Relaxed structures from a DFT study of dicobalt hexacarbonyl tert-butylacetylene adsorbed on amorphous Si3N4 with 4.3 NH2 and 4.3 NH per nm²

They can include metastable forms and reference structures, such as a clean host or a free molecule. Learned potentials proposed many of the starting structures, and made any amorphous part.

A slab (C12Co2H66N92O6Si62), relaxed in r2SCAN+rVV10 with the first 78 atoms held:
240
Lattice="14.8504 0 0 -0.2059 15.6823 0 0 0 33" pbc="T T F"
H 13.02 4.703 5
H 5.492 12.544 5
H 11.577 2.737 5.169
H 2.224 5.796 5.18
H 4.048 10.578 5.169
H 9.546 13.637 5.18
H 4.895 0.087 5.398
H 6.408 2.757 5.417
H 12.217 7.928 5.398
H 13.73 10.598 5.417
H 0.223 4.558 5.589
H 7.545 12.399 5.589
H 4.157 3.87 5.727
H 11.479 11.711 5.727
H 0.017 7.137 5.786
H 7.34 14.978 5.786
Si 12.192 3.86 5.898
Si 4.664 11.701 5.898
H 9.923 7.277 6.009
H 2.395 15.118 6.009
H 13.265 0.943 6.179
H 5.737 8.784 6.179
N 12.342 7.451 6.282
N 4.814 15.292 6.282
H 1.965 1.413 6.474
N 8.97 2.868 6.483
N 0.587 4.529 6.536
Si 2.178 5.07 6.478
H 9.287 9.254 6.474
N 1.441 10.709 6.483
N 7.909 12.37 6.536
Si 9.501 12.911 6.478
N 3.631 4.099 6.553
H 8.647 6.42 6.608
H 5.314 6.986 6.606
N 10.953 11.94 6.553
H 1.118 14.262 6.608
H 12.636 14.827 6.606
Si 7.124 2.7 6.714
N 10.98 4.927 6.706
Si 14.446 10.541 6.714
N 3.452 12.768 6.706
N 5.484 6.014 6.828
N 12.807 13.855 6.828
Si 10.975 6.671 6.867
Si 13.918 7.426 6.882
Si 3.447 14.512 6.867
Si 6.389 15.267 6.882
N 8.33 5.551 7.019
N 0.802 13.392 7.019
N 13.073 3.293 7.276
N 5.545 11.134 7.276
N 2.119 1.667 7.433
Si 9.514 4.366 7.401
N 9.441 9.508 7.433
Si 1.986 12.207 7.401
N 6.909 1.189 7.522
Si 13.011 1.568 7.501
N 14.232 9.03 7.522
Si 5.483 9.409 7.501
Si 4.238 5.205 7.707
Si 11.56 13.046 7.707
Si 14.318 4.451 7.774
Si 6.811 5.541 7.783
N 2.79 6.118 7.84
Si 6.79 12.292 7.774
Si 14.133 13.382 7.783
N 10.112 13.959 7.84
Si 9.845 1.893 7.914
N 6.641 3.792 7.904
Si 2.317 9.735 7.914
N 13.963 11.633 7.904
N 11.346 1.037 7.985
N 3.818 8.878 7.985
N 14.023 6.166 8.137
N 6.495 14.007 8.137
N 10.729 7.092 8.543
N 3.201 14.934 8.543
Si 3.14 1.028 8.627
N 14.389 1.168 8.555
Si 0.963 2.197 8.617
Si 10.456 8.865 8.634
N 6.858 9.008 8.561
Si 8.281 10.034 8.616
N 9.854 3.391 8.784
Si 2.906 7.544 8.84
N 2.331 11.231 8.79
Si 10.226 15.388 8.84
N 9.029 0.708 8.891
N 1.502 8.549 8.893
N 4.624 1.682 8.996
Si 5.542 3.095 9.038
N 0.435 3.79 9.01
N 11.934 9.535 9.037
Si 12.868 10.935 9.035
N 7.773 11.632 8.994
Si 7.382 1.083 9.217
Si 14.706 8.913 9.208
N 4.676 4.533 9.34
N 6.418 6.385 9.315
N 12.002 12.371 9.344
N 13.741 14.229 9.319
N 2.151 1.869 9.805
Si 13.795 6.341 9.825
N 9.465 9.706 9.809
Si 6.279 14.182 9.826
Si 14.508 0.042 9.896
Si 6.985 7.871 9.899
N 6.784 2.478 10.095
Si 11.023 6.249 10.106
N 14.143 10.331 10.063
Si 3.508 14.105 10.098
N 13.675 7.955 10.247
N 6.358 0.109 10.252
N 12.512 5.321 10.278
N 4.987 13.164 10.273
Si 10.175 3.41 10.443
Si 2.675 11.262 10.449
Si 5.721 5.364 10.508
N 3.518 7.371 10.459
Si 13.024 13.224 10.51
N 10.85 15.209 10.457
Si 4.932 1.017 10.615
Si 0.694 4.342 10.637
N 0.39 5.981 10.604
N 8.43 7.308 10.61
Si 12.239 8.832 10.636
Si 8.035 12.18 10.618
N 7.722 13.813 10.593
N 0.897 15.159 10.609
N 2.43 12.94 10.744
N 11.703 2.659 10.804
N 9.949 5.088 10.756
N 4.194 10.503 10.822
N 3.549 15.514 11.142
N 2.304 4.33 11.239
N 11.073 7.657 11.158
N 9.643 12.168 11.23
N 13.692 0.756 11.264
Si 11.939 0.955 11.282
Si 2.693 2.667 11.259
N 6.164 8.585 11.27
Si 4.414 8.786 11.279
Si 10.019 10.501 11.259
Si 12.714 3.959 11.412
N 7.161 4.746 11.368
Si 8.512 5.779 11.422
Si 5.223 11.819 11.4
N 14.485 12.603 11.381
Si 1.003 13.635 11.399
N 9.081 2.642 11.508
Si 7.444 3.064 11.543
Si 3.106 5.921 11.547
H 0.493 6.47 11.485
N 1.574 10.528 11.547
Si -0.051 10.928 11.468
Si 10.422 13.772 11.542
H 7.868 14.289 11.481
N 4.342 2.34 11.58
N 14.389 3.483 11.623
N 11.69 10.175 11.62
N 6.884 11.299 11.578
Si 2.144 0.124 11.834
N 4.756 5.657 11.892
Si 9.457 7.946 11.851
N 12.074 13.507 11.91
Si 14.694 1.883 12.25
H 9.498 2.071 12.235
Si 7.175 9.719 12.233
H 1.968 9.864 12.209
N 1.625 1.705 12.309
N 8.959 9.54 12.323
H 4.799 2.597 12.449
H 11.879 10.131 12.614
H 5.093 5.207 12.73
H 12.335 12.923 12.694
N 9.429 14.352 12.808
N 11.335 0.967 12.91
N 2.187 6.45 12.885
N 8.976 6.63 12.875
N 3.767 8.791 12.89
O 14.161 10.244 12.886
N 1.467 14.472 12.872
N 6.748 2.5 13.032
N 12.158 4.346 12.995
H 11.273 4.835 13.045
N 4.793 12.392 12.963
H 2.077 7.417 13.143
H 3.864 12.766 13.093
H 6.873 1.517 13.248
H 9.575 15.284 13.169
H 1.535 5.827 13.33
H 11.682 1.806 13.375
H 3.929 7.954 13.437
H 4.138 9.573 13.419
H 11.651 0.179 13.464
H 9.081 13.694 13.488
H 12.821 4.819 13.593
H 9.518 6.265 13.644
H 14.573 12.573 13.604
H 2.083 14.086 13.575
H 5.074 11.821 13.749
N 14.078 1.734 13.846
H 7.025 3.04 13.841
N 6.528 9.646 13.833
O 14.159 6.791 14.006
H 6.317 8.708 14.149
C 14.337 10.593 14.15
H 14.05 0.78 14.184
N 14.574 11.883 14.353
H 14.551 2.304 14.534
H 7.129 10.08 14.524
O 11.214 11.702 14.512
C 14.205 7.785 14.581
O 11.147 6.849 15.123
C 11.487 10.802 15.177
H -0.141 12.192 15.3
C 11.423 7.893 15.51
Co 14.274 9.274 15.533
C 1.121 9.36 15.841
O 2.258 9.409 16.012
Co 11.917 9.443 16.211
H 13.291 12.817 16.622
C 13.545 10.104 17.139
C 13.494 8.758 17.199
H 0.839 11.863 17.202
C 10.718 9.61 17.472
C 13.034 12.521 17.641
H 11.955 12.362 17.667
H 13.545 7.95 17.913
C 13.776 11.258 18.083
C 0.432 11.543 18.164
O 9.904 9.717 18.273
H 13.276 13.352 18.306
H 0.982 10.653 18.473
H 0.621 12.336 18.891
H 12.218 10.617 19.468
C 13.281 10.859 19.482
H 13.826 9.989 19.852
H 13.43 11.684 20.182
